Relaxed structures: Im-3m Li(100) on Pm-3m ZrIr3(100)

5 cells of Li(100) on 4 of ZrIr3(100), with [012] along [010]; the film is strained by +1.5% and +1.5% in the plane and −2.2% along its normal. The learned potential PET-MAD placed the film on the substrate, for up to three pairs of terminations. DFT then relaxed up to 6 Å on each side of the interface, with the rest of the substrate held and the rest of the film rigid, and the same atoms of each slab alone.

The interface (Ir36Li35Zr12), relaxed in r2SCAN+rVV10:
83
Lattice="7.8855 0 0 0 7.8855 0 0 0 34.56" pbc="T T F"
Zr 0.004 0 6.895
Zr 3.947 0 6.895
Ir 1.975 1.968 6.946
Ir 5.917 1.968 6.946
Zr 0.004 3.942 6.895
Zr 3.947 3.942 6.895
Ir 1.975 5.911 6.946
Ir 5.917 5.911 6.946
Ir 1.973 0 8.837
Ir 5.916 0 8.837
Ir 0.003 1.969 8.837
Ir 3.946 1.969 8.837
Ir 1.973 3.943 8.837
Ir 5.916 3.943 8.837
Ir 0.003 5.912 8.837
Ir 3.946 5.912 8.837
Ir 1.971 1.971 10.812
Ir 5.914 1.971 10.812
Ir 1.971 5.913 10.812
Ir 5.914 5.913 10.812
Zr 3.941 0.001 10.854
Zr 7.884 0.001 10.854
Zr 3.941 3.943 10.854
Zr 7.884 3.943 10.854
Ir 1.971 0 12.788
Ir 5.913 0 12.789
Ir 3.943 1.971 12.79
Ir 7.884 1.974 12.79
Ir 1.971 3.943 12.788
Ir 5.913 3.943 12.796
Ir 3.942 5.912 12.79
Ir 7.884 5.915 12.79
Zr 7.88 0.004 14.732
Zr 3.947 7.883 14.733
Ir 1.972 1.974 14.78
Ir 5.915 1.965 14.792
Zr 0.001 3.947 14.755
Zr 3.94 3.938 14.756
Ir 1.97 5.912 14.78
Ir 5.912 5.92 14.789
Ir 3.923 1.931 16.701
Ir 0.027 1.957 16.702
Ir 1.968 3.945 16.701
Ir 5.914 3.945 16.666
Ir 3.918 5.931 16.7
Ir 0.017 5.958 16.701
Ir 1.969 7.883 16.711
Ir 5.915 7.881 16.722
Li 3.956 3.923 18.302
Li 7.867 3.969 18.307
Li 0.005 0.019 18.427
Li 5.932 2.011 18.368
Li 5.895 5.87 18.384
Li 3.937 7.869 18.42
Li 1.985 1.959 18.51
Li 1.96 5.926 18.514
Li 5.902 0.009 20.584
Li 1.965 3.938 20.637
Li 4.452 2.315 20.772
Li 7.542 2.501 20.785
Li 4.279 5.38 20.802
Li 7.386 5.608 20.803
Li 1.992 0.006 20.979
Li 7.518 0.79 22.981
Li 2.787 2.368 22.981
Li 5.941 3.945 22.981
Li 1.209 5.522 22.981
Li 4.364 7.099 22.981
Li 1.996 0.005 24.63
Li 5.15 1.582 24.63
Li 0.419 3.159 24.63
Li 3.573 4.736 24.63
Li 6.727 6.313 24.63
Li 7.516 0.799 26.256
Li 2.784 2.376 26.256
Li 5.939 3.954 26.256
Li 1.207 5.531 26.256
Li 4.361 7.108 26.256
Li 1.992 0.012 28.061
Li 5.146 1.589 28.061
Li 0.415 3.166 28.061
Li 3.569 4.744 28.061
Li 6.723 6.321 28.061

The strained slab of Im-3m Li(100) alone (Li35), relaxed in r2SCAN+rVV10:
35
Lattice="7.8855 0 0 0 7.8855 0 0 0 24" pbc="T T F"
Li 2.012 0.009 6.924
Li 5.174 1.596 6.931
Li 0.433 3.174 6.92
Li 3.59 4.739 6.921
Li 6.747 6.316 6.925
Li 7.538 0.803 8.729
Li 2.802 2.374 8.729
Li 5.956 3.953 8.728
Li 1.23 5.526 8.723
Li 4.387 7.105 8.729
Li 5.172 1.578 10.349
Li 0.439 3.16 10.355
Li 3.589 4.731 10.353
Li 6.751 6.311 10.352
Li 2.017 7.884 10.353
Li 7.539 0.789 12
Li 2.808 2.366 12
Li 5.962 3.943 12
Li 1.23 5.52 12
Li 4.385 7.097 12
Li 2.017 0.003 13.649
Li 5.171 1.58 13.649
Li 0.44 3.157 13.649
Li 3.594 4.734 13.649
Li 6.748 6.311 13.649
Li 7.537 0.798 15.275
Li 2.805 2.375 15.275
Li 5.96 3.952 15.275
Li 1.228 5.529 15.275
Li 4.382 7.106 15.275
Li 2.013 0.011 17.08
Li 5.167 1.588 17.08
Li 0.436 3.165 17.08
Li 3.59 4.742 17.08
Li 6.744 6.319 17.08

The interface (Ir36Li35Zr12), relaxed in r2SCAN+rVV10:
83
Lattice="7.8855 0 0 0 7.8855 0 0 0 34.56" pbc="T T F"
Ir 0.003 1.973 6.577
Ir 3.946 1.973 6.577
Ir 1.976 3.937 6.577
Ir 5.919 3.937 6.577
Ir 0.003 5.916 6.577
Ir 3.946 5.916 6.577
Ir 1.976 7.88 6.577
Ir 5.919 7.88 6.577
Ir 1.973 1.97 8.419
Ir 5.915 1.97 8.419
Ir 1.973 5.913 8.419
Ir 5.915 5.913 8.419
Zr 0.003 0.002 8.459
Zr 3.946 0.002 8.459
Zr 0.003 3.945 8.459
Zr 3.946 3.945 8.459
Ir 0.002 1.971 10.419
Ir 3.945 1.971 10.419
Ir 1.973 3.941 10.42
Ir 5.915 3.941 10.42
Ir 0.002 5.914 10.419
Ir 3.945 5.914 10.419
Ir 1.973 7.884 10.42
Ir 5.915 7.884 10.42
Zr 3.944 0 12.39
Ir 1.973 1.97 12.367
Ir 5.915 1.97 12.365
Zr 3.946 3.94 12.391
Zr 7.884 3.941 12.389
Ir 1.973 5.911 12.359
Ir 5.914 5.912 12.368
Zr 0.001 7.884 12.387
Ir 5.917 0.006 14.364
Ir 3.951 1.969 14.372
Ir 7.878 1.968 14.362
Ir 1.97 3.944 14.364
Ir 5.915 3.93 14.375
Ir 0.003 5.913 14.36
Ir 3.938 5.911 14.367
Ir 1.97 7.881 14.36
Zr 0.011 0.003 16.233
Zr 0.017 3.943 16.224
Zr 3.926 3.944 16.231
Zr 3.939 7.881 16.219
Ir 1.966 1.966 16.342
Ir 5.918 5.914 16.32
Ir 5.918 1.964 16.442
Ir 1.967 5.92 16.379
Li 3.77 1.963 18.319
Li 5.927 4.078 18.297
Li 3.855 5.923 18.405
Li 5.927 7.603 18.393
Li 0.184 1.99 18.463
Li 1.958 3.962 18.517
Li 0.007 5.912 18.519
Li 1.989 7.81 18.558
Li 5.774 1.828 19.838
Li 4.323 4.178 20.513
Li 2.654 1.955 20.979
Li 7.166 4.137 20.991
Li 1.834 5.69 21.054
Li 0.03 0.386 21.151
Li 4.76 7.104 21.155
Li 5.575 1.503 23.065
Li 0.844 3.08 23.065
Li 3.998 4.657 23.065
Li 7.152 6.235 23.065
Li 2.421 7.812 23.065
Li 0.054 0.717 24.714
Li 3.208 2.295 24.714
Li 6.362 3.872 24.714
Li 1.631 5.449 24.714
Li 4.785 7.026 24.714
Li 5.573 1.512 26.34
Li 0.842 3.089 26.34
Li 3.996 4.666 26.34
Li 7.15 6.243 26.34
Li 2.419 7.82 26.34
Li 0.05 0.725 28.145
Li 3.204 2.302 28.145
Li 6.358 3.879 28.145
Li 1.627 5.456 28.145
Li 4.781 7.033 28.145
